Relaxed surfaces of HfRh (Pm-3m)

Miller indices refer to the conventional cell with roughly a = 3.2 Å. A slab's termination, or an adsorbate's site, needn't be the most stable one. Unless it was free, the lattice is the bulk crystal's, which may come from another functional.

A (110) slab (7 Hf and 7 Rh atoms), relaxed in r2SCAN:
14
Lattice="3.2538 0 0 0 4.6016 0 0 0 28.8047" pbc="T T F"
Hf 0 0 7.473
Rh 1.627 2.301 7.73
Rh 1.627 0 9.792
Hf 0 2.301 9.796
Hf 0 0 12.115
Rh 1.627 2.301 12.098
Rh 1.627 0 14.402
Hf 0 2.301 14.402
Hf 0 0 16.69
Rh 1.627 2.301 16.707
Rh 1.627 0 19.013
Hf 0 2.301 19.009
Rh 1.627 2.301 21.075
Hf 0 0 21.332

A (211) slab (12 Hf and 12 Rh atoms), relaxed in r2SCAN with the first 8 atoms held:
24
Lattice="4.6016 0 0 0 5.6357 0 0 0 29.6119" pbc="T T F"
Rh 0 0.939 12.813
Hf 0 3.757 12.813
Hf 2.301 1.879 14.142
Rh 2.301 4.696 14.142
Hf 0 0 15.47
Rh 0 2.818 15.47
Rh 2.301 0.939 16.799
Hf 2.301 3.757 16.799
Hf 0 0.075 7.618
Rh 0 2.884 7.754
Hf 2.301 3.702 8.691
Rh 2.301 0.806 8.911
Hf 0 1.969 10.138
Rh 0 4.827 10.174
Rh 2.301 2.917 11.418
Hf 2.301 0.041 11.475
Hf 0 1.838 18.137
Rh 0 4.598 18.194
Rh 2.301 2.688 19.438
Hf 2.301 5.545 19.474
Rh 0 1.072 20.701
Hf 0 3.812 20.921
Rh 2.301 4.63 21.857
Hf 2.301 1.803 21.994

A (221) slab (28 Hf and 28 Rh atoms), relaxed in r2SCAN with the first 26 atoms held:
56
Lattice="7.2757 0 0 -2.9103 8.7309 0 0 0 30.1844" pbc="T T F"
Hf 4.365 3.88 11.838
Hf 2.91 8.246 11.838
Rh -0.728 2.183 12.381
Rh -2.183 6.548 12.381
Hf 1.455 0.485 12.923
Hf 0 4.85 12.923
Rh 2.183 3.153 13.465
Rh 0.728 7.518 13.465
Hf 4.365 1.455 14.008
Hf 2.91 5.821 14.008
Rh 5.093 4.123 14.55
Rh 3.638 8.488 14.55
Hf 0 2.425 15.092
Hf -1.455 6.791 15.092
Rh 2.183 0.728 15.635
Rh 0.728 5.093 15.635
Hf 2.91 3.395 16.177
Hf 1.455 7.761 16.177
Rh 5.093 1.698 16.719
Rh 3.638 6.063 16.719
Hf 0 0 17.261
Hf -1.455 4.365 17.261
Rh 0.728 2.668 17.804
Rh -0.728 7.033 17.804
Hf 2.91 0.97 18.346
Hf 1.455 5.336 18.346
Hf 0.033 0.002 7.74
Rh 0.838 2.496 8.321
Rh -0.712 7.202 8.306
Hf 2.997 0.965 8.564
Hf 1.358 5.307 8.568
Rh 2.297 7.993 9.227
Rh 3.534 3.637 9.342
Hf 4.408 6.168 9.548
Hf 5.809 2.088 9.571
Rh 0.623 0.2 10.271
Rh -0.615 4.637 10.333
Hf -0.017 7.296 10.737
Hf 1.459 2.872 10.766
Rh 3.659 1.155 11.258
Rh 2.173 5.625 11.262
Rh 3.647 3.591 18.922
Rh 2.162 8.061 18.926
Hf 5.837 1.92 19.448
Hf 4.362 6.344 19.419
Rh 0.832 0.285 19.913
Rh -0.84 4.579 19.851
Hf 1.413 3.048 20.637
Hf 0.012 7.128 20.613
Rh 2.287 5.579 20.843
Rh 3.523 1.223 20.957
Hf 4.463 3.909 21.617
Hf 2.823 8.251 21.62
Rh 6.532 2.014 21.878
Rh 4.982 6.72 21.864
Hf 1.422 0.483 22.444

A (210) slab (22 Hf and 22 Rh atoms), relaxed in r2SCAN:
44
Lattice="3.2538 0 0 0 14.5514 0 0 0 31.0066" pbc="T T F"
Rh 1.627 14.019 7.614
Hf 0 1.443 8.219
Hf 0 8.858 8.329
Rh 1.627 3.406 9.211
Rh 1.627 10.701 9.22
Hf 0 5.566 9.438
Hf 0 12.942 9.424
Rh 1.627 7.67 10.066
Rh 1.627 0.514 10.328
Hf 0 2.844 11.21
Hf 0 10.156 11.268
Rh 1.627 5.109 11.801
Rh 1.627 12.361 11.848
Hf 0 7.306 12.394
Hf 0 0.005 12.468
Rh 1.627 2.36 13.405
Rh 1.627 9.646 13.465
Hf 0 4.466 14.06
Hf 0 11.74 14.117
Rh 1.627 6.659 14.514
Rh 1.627 13.946 14.574
Hf 0 1.455 15.503
Hf 0 8.731 15.503
Rh 1.627 3.516 16.432
Rh 1.627 10.802 16.493
Hf 0 5.722 16.889
Hf 0 12.996 16.946
Rh 1.627 7.815 17.542
Rh 1.627 0.55 17.602
Hf 0 2.906 18.539
Hf 0 10.156 18.613
Rh 1.627 5.101 19.158
Rh 1.627 12.352 19.206
Hf 0 7.306 19.739
Hf 0 0.067 19.797
Rh 1.627 2.396 20.678
Rh 1.627 9.791 20.941
Hf 0 4.52 21.582
Hf 0 11.896 21.568
Rh 1.627 6.76 21.786
Rh 1.627 14.055 21.796
Hf 0 8.603 22.677
Hf 0 1.467 22.787
Rh 1.627 3.443 23.393
